Relaxed surfaces of SmMn6Sn4Ge2 (P6/mmm)

Miller indices refer to the conventional cell with roughly a = 5.4 Å, c = 8.8 Å. A slab's termination, or an adsorbate's site, needn't be the most stable one. Unless it was free, the lattice is the bulk crystal's, which may come from another functional.

A (0001) slab (8 Ge, 24 Mn, 4 Sm and 16 Sn atoms), relaxed in r2SCAN with the first 26 atoms held:
52
Lattice="5.5843 0 0 0 9.6201 0 0 0 31.6451" pbc="T T F"
Ge 2.792 1.574 12.131
Ge 0 3.21 12.131
Sm 2.792 4.805 12.131
Ge 0 6.384 12.131
Ge 2.792 8.02 12.131
Sm 0 9.615 12.131
Mn 2.792 0.002 14.192
Mn 1.391 2.401 14.15
Mn 4.193 2.401 14.15
Mn 0 4.812 14.192
Mn 1.401 7.211 14.15
Mn 4.183 7.211 14.15
Sn 0 0.04 15.114
Sn 2.792 4.85 15.114
Sn 2.792 1.623 16.531
Sn 0 3.148 16.531
Sn 0 6.433 16.531
Sn 2.792 7.958 16.531
Sn 0 0.04 17.948
Sn 2.792 4.85 17.948
Mn 2.792 0.002 18.87
Mn 1.391 2.401 18.912
Mn 4.193 2.401 18.912
Mn 0 4.812 18.87
Mn 1.401 7.211 18.912
Mn 4.183 7.211 18.912
Sn 2.792 1.597 7.649
Sn 0 3.154 7.618
Sn 0 6.408 7.649
Sn 2.792 7.964 7.618
Sn 0 0.021 9.011
Sn 2.792 4.831 9.011
Mn 1.398 2.413 10.117
Mn 4.187 2.413 10.117
Mn 0 4.792 10.068
Mn 1.395 7.223 10.117
Mn 4.19 7.223 10.117
Mn 2.792 9.602 10.068
Sm 0 0.028 20.944
Ge 2.792 1.583 20.891
Ge 0 3.231 20.915
Sm 2.792 4.838 20.944
Ge 0 6.393 20.891
Ge 2.792 8.041 20.915
Mn 1.425 2.435 23.008
Mn 4.16 2.435 23.008
Mn 1.368 7.245 23.008
Mn 4.217 7.245 23.008
Mn 2.792 0.024 23.053
Mn 0 4.834 23.053
Sn 0 0.004 24.085
Sn 2.792 4.814 24.085

A (0001) slab (8 Ge, 24 Mn, 4 Sm and 16 Sn atoms), relaxed in r2SCAN:
52
Lattice="5.5843 0 0 0 9.6201 0 0 0 33.062" pbc="T T F"
Sn 0 6.38 7.727
Sn 2.792 7.853 7.65
Sn 0 0.002 8.987
Sn 2.792 4.884 8.972
Mn 2.792 0.02 10.034
Mn 1.424 2.429 10.068
Mn 4.161 2.429 10.068
Mn 0 4.798 10.081
Mn 1.388 7.252 10.157
Mn 4.197 7.252 10.157
Sm 0 0.02 12.103
Ge 2.792 1.558 12.144
Ge 0 3.217 12.134
Sm 2.792 4.809 12.111
Ge 0 6.388 12.168
Ge 2.792 8.042 12.174
Mn 1.393 2.391 14.143
Mn 4.191 2.391 14.143
Mn 0 4.805 14.199
Mn 1.399 7.201 14.175
Mn 4.185 7.201 14.175
Mn 2.792 9.612 14.213
Sn 0 0.039 15.106
Sn 2.792 4.825 15.108
Sn 2.792 1.617 16.518
Sn 0 3.134 16.514
Sn 0 6.427 16.544
Sn 2.792 7.944 16.547
Sn 0 0.018 17.954
Sn 2.792 4.852 17.956
Mn 0 4.806 18.849
Mn 2.792 -0.001 18.863
Mn 1.393 2.395 18.886
Mn 4.191 2.395 18.886
Mn 1.399 7.206 18.919
Mn 4.185 7.206 18.919
Ge 2.792 1.584 20.894
Ge 0 3.238 20.888
Ge 0 6.373 20.918
Ge 2.792 8.033 20.928
Sm 0 0.005 20.951
Sm 2.792 4.836 20.958
Mn 1.404 2.448 22.904
Mn 4.18 2.448 22.904
Mn 0 4.836 23.029
Mn 1.369 7.245 22.994
Mn 4.216 7.245 22.994
Mn 2.792 9.614 22.981
Sn 0 0.08 24.09
Sn 2.792 4.818 24.075
Sn 2.792 1.574 25.335
Sn 0 3.046 25.412

A (10-10) slab (8 Ge, 24 Mn, 4 Sm and 16 Sn atoms, net moment 2.9 μB), relaxed in r2SCAN with the first 26 atoms held:
52
Lattice="5.5843 0 0 0 8.801 0 0 0 33.1661" pbc="T T F"
Sn 0 2.984 12.54
Sn 0 5.817 12.54
Sm 0 0 12.585
Mn 2.792 2.061 12.578
Mn 2.792 6.74 12.578
Ge 2.792 0 14.181
Sn 2.792 4.401 14.242
Mn 1.401 2.02 14.989
Mn 4.183 2.02 14.989
Mn 1.401 6.781 14.989
Mn 4.183 6.781 14.989
Ge 0 0 15.816
Sn 0 4.401 15.767
Sm 2.792 0 17.395
Mn 0 2.061 17.388
Sn 2.792 2.984 17.35
Sn 2.792 5.817 17.35
Mn 0 6.74 17.388
Ge 0 0 18.991
Sn 0 4.401 19.053
Mn 1.391 2.02 19.799
Mn 4.193 2.02 19.799
Mn 1.391 6.781 19.799
Mn 4.193 6.781 19.799
Ge 2.792 0 20.626
Sn 2.792 4.401 20.577
Sn 2.792 2.981 7.601
Sn 2.792 5.82 7.601
Mn 0 2.167 7.75
Mn 0 6.634 7.75
Sm 2.792 0 7.933
Ge 0 0 9.247
Sn 0 4.401 9.412
Mn 1.411 1.999 10.156
Mn 4.173 1.999 10.156
Mn 1.411 6.802 10.156
Mn 4.173 6.802 10.156
Sn 2.792 4.401 10.83
Ge 2.792 0 11.05
Sm 0 0 22.12
Mn 2.792 2.053 22.231
Sn 0 2.996 22.156
Sn 0 5.805 22.156
Mn 2.792 6.748 22.231
Ge 2.792 0 23.989
Sn 2.792 4.401 24.119
Mn 1.35 2.034 24.596
Mn 4.234 2.034 24.596
Mn 1.35 6.767 24.596
Mn 4.234 6.767 24.596
Ge 0 0 25.297
Sn 0 4.401 25.456

A (10-11) slab (12 Ge, 36 Mn, 6 Sm and 24 Sn atoms), relaxed in r2SCAN with the first 26 atoms held:
78
Lattice="10.4232 0 0 2.9918 10.7135 0 0 0 26.8051" pbc="T T F"
Sn 3.416 1.874 11.964
Ge 7.431 3.681 12.004
Sn 4.912 7.23 11.964
Ge 8.927 9.038 12.004
Mn 9.172 1.756 12.291
Mn 9.882 4.447 12.277
Mn 10.668 7.113 12.291
Mn 11.378 9.804 12.277
Mn 4.981 4.366 12.443
Mn 6.477 9.723 12.443
Sn 2.22 5.105 12.703
Sn 3.716 10.462 12.703
Sm 5.935 1.211 13.419
Sm 7.431 6.568 13.419
Sn 11.147 2.699 14.149
Sn 12.643 8.056 14.149
Mn 8.391 3.414 14.386
Mn 9.887 8.77 14.386
Mn 2.699 0.653 14.541
Mn 4.195 6.01 14.541
Mn 3.479 3.325 14.568
Mn 4.975 8.681 14.568
Sn 8.455 0.467 14.835
Ge 5.935 4.112 14.841
Sn 9.951 5.823 14.835
Ge 7.431 9.469 14.841
Ge 8.993 0.358 7.736
Sn 6.182 4.099 7.708
Ge 10.489 5.715 7.736
Sn 7.678 9.456 7.708
Mn 6.555 1.079 8.091
Mn 0.981 1.17 8.075
Mn 1.77 3.847 8.149
Mn 8.051 6.435 8.091
Mn 2.477 6.526 8.075
Mn 3.266 9.204 8.149
Sn 3.814 1.813 8.249
Sn 5.31 7.169 8.249
Sm 8.952 3.285 9.008
Sm 10.447 8.641 9.008
Sn 3.858 4.734 9.812
Sn 5.354 10.09 9.812
Mn 9.92 0.084 10.2
Mn 11.416 5.441 10.2
Mn 5.037 0.046 10.328
Mn 5.739 2.703 10.3
Mn 6.533 5.402 10.328
Mn 7.234 8.06 10.3
Ge 7.483 0.813 10.576
Ge 8.979 6.17 10.576
Sn 0.972 2.555 10.661
Sn 2.468 7.912 10.661
Sn 1.965 5.152 16.153
Sn 3.461 10.509 16.153
Ge 4.4 1.608 16.251
Ge 5.895 6.964 16.251
Mn 6.85 2.359 16.511
Mn 7.656 5.069 16.531
Mn 8.346 7.715 16.511
Mn 9.152 10.426 16.531
Mn 1.948 2.295 16.61
Mn 3.444 7.652 16.61
Sn 9.54 3.061 17.054
Sn 11.036 8.417 17.054
Sm 4.449 4.457 17.76
Sm 5.945 9.814 17.76
Sn 8.04 0.624 18.645
Sn 9.536 5.981 18.645
Mn 0.477 1.178 18.737
Mn 5.272 1.312 18.72
Mn 1.238 4.005 18.732
Mn 1.973 6.534 18.737
Mn 6.768 6.669 18.72
Mn 2.734 9.362 18.732
Ge 2.806 2.072 19.129
Sn 7.174 3.721 19.136
Ge 4.302 7.429 19.129
Sn 8.669 9.078 19.136

A (10-12) slab (8 Ge, 24 Mn, 4 Sm and 16 Sn atoms, net moment 0.4 μB), relaxed in r2SCAN with the first 21 atoms held:
52
Lattice="5.5843 0 0 0 13.0386 0 0 0 28.3128" pbc="T T F"
Sn 2.792 0.407 11.992
Ge 2.792 4.76 12.054
Sn 0 11.234 12.095
Mn 2.792 7.334 12.493
Mn 0 1.002 12.698
Sn 0 7.984 13.148
Sn 2.792 10.109 13.124
Ge 0 3.553 13.158
Mn 1.401 5.527 14.089
Mn 4.183 5.527 14.089
Sm 2.792 2.388 14.224
Mn 1.391 12.29 14.356
Mn 4.193 12.29 14.356
Sn 0 9.897 15.239
Ge 0 1.211 15.3
Sn 2.792 7.685 15.342
Mn 0 3.785 15.74
Mn 2.792 10.491 15.945
Ge 2.792 0.004 16.404
Sn 2.792 4.435 16.394
Sn 0 6.56 16.371
Sm 2.792 9.209 7.834
Mn 1.431 6.341 7.953
Mn 4.153 6.341 7.953
Sn 0 3.878 8.642
Ge 0 8.421 8.597
Sn 2.792 1.748 8.699
Mn 0 10.954 9.301
Mn 2.792 4.516 9.419
Sn 0 0.709 9.766
Sn 2.792 11.531 9.787
Ge 2.792 7.061 10.014
Mn 1.402 9.068 10.805
Mn 4.182 9.068 10.805
Sm 0 5.935 10.966
Mn 1.393 2.831 11.087
Mn 4.191 2.831 11.087
Mn 1.4 1.989 17.353
Mn 4.184 1.989 17.353
Sm 0 11.9 17.426
Mn 1.385 8.75 17.578
Mn 4.2 8.75 17.578
Ge 2.792 10.633 18.485
Sn 0 4.137 18.639
Sn 2.792 6.539 18.657
Mn 2.792 0.204 19.015
Mn 0 6.869 19.168
Sn 2.792 2.996 19.687
Ge 0 9.344 19.675
Sn 0 0.87 19.844
Mn 1.341 11.417 20.367
Mn 4.243 11.417 20.367
